Relaxed structures: V(110) on YTaO4(010) (M′-fergusonite structure)

The metal film is strained to fit the substrate, and the learned potential PET-MAD placed it. DFT then relaxed the substrate's upper half and the film's two nearest planes, with the rest of the film rigid.

The substrate's slab alone (32 O, 8 Ta and 8 Y atoms), relaxed in r2SCAN+rVV10:
48
Lattice="-4.7196 -5.0706 0 5.8628 -5.0706 0 0 0 29.1141" pbc="T T F"
O 0.503 -6.514 5.5
O -2.006 -3.627 5.5
O 3.285 -3.627 5.5
O -0.068 -1.444 5.5
Y -3.397 -5.071 6.436
Y 1.894 -5.071 6.436
Ta -0.465 -7.606 6.614
Ta -1.037 -2.536 6.614
O 0.927 -8.824 7.355
O -1.857 -6.389 7.354
O 3.434 -6.388 7.354
O 0.355 -3.753 7.355
O 0.771 -6.439 8.155
O -2.273 -3.703 8.156
O 3.018 -3.703 8.156
O 0.199 -1.368 8.155
Ta 2.18 -7.606 8.85
Ta 1.609 -2.535 8.85
Y -0.751 -5.071 9.198
Y 4.54 -5.071 9.198
O 1.518 -8.864 10.042
O -2.449 -6.348 10.042
O 2.843 -6.348 10.042
O 0.946 -3.794 10.042
O 0.215 -6.345 10.966
O -1.718 -3.797 10.966
O 3.573 -3.797 10.966
O -0.357 -1.274 10.966
Y -3.397 -5.071 11.794
Y 1.894 -5.071 11.794
Ta -0.466 -7.606 12.148
Ta -1.037 -2.535 12.148
O 0.946 -8.773 12.835
O -1.878 -6.439 12.835
O 3.413 -6.439 12.835
O 0.375 -3.703 12.835
O 0.785 -6.391 13.648
O -2.288 -3.75 13.648
O 3.003 -3.75 13.648
O 0.213 -1.321 13.648
Ta 2.18 -7.606 14.384
Ta 1.608 -2.536 14.384
Y -0.752 -5.071 14.562
Y 4.54 -5.071 14.562
O 1.211 -8.7 15.496
O -2.143 -6.513 15.496
O 3.148 -6.513 15.496
O 0.64 -3.629 15.496

The strained film alone (36 V atoms), relaxed in r2SCAN+rVV10:
36
Lattice="-4.7196 -5.0706 0 5.8628 -5.0706 0 0 0 29.1141" pbc="T T F"
V 0.056 -8.251 17.721
V 2.932 -7.687 17.721
V -1.898 -6.56 17.721
V 0.978 -5.997 17.721
V 3.854 -5.434 17.721
V -3.853 -4.87 17.721
V -0.977 -4.307 17.721
V 1.899 -3.743 17.721
V -0.055 -2.053 17.721
V 1.494 -7.969 19.81
V -0.46 -6.279 19.81
V 2.416 -5.716 19.81
V 5.292 -5.152 19.81
V -2.414 -4.589 19.81
V 0.462 -4.026 19.81
V 3.338 -3.462 19.81
V -1.493 -2.335 19.81
V 1.383 -1.772 19.81
V 0.057 -8.253 21.96
V 2.933 -7.689 21.96
V -1.898 -6.562 21.96
V 0.978 -5.999 21.96
V 3.854 -5.436 21.96
V -3.852 -4.872 21.96
V -0.976 -4.309 21.96
V 1.9 -3.745 21.96
V -0.054 -2.055 21.96
V 1.495 -7.971 24.064
V -0.46 -6.281 24.064
V 2.416 -5.717 24.064
V 5.292 -5.154 24.064
V -2.414 -4.59 24.064
V 0.462 -4.027 24.064
V 3.338 -3.464 24.064
V -1.492 -2.337 24.064
V 1.384 -1.773 24.064
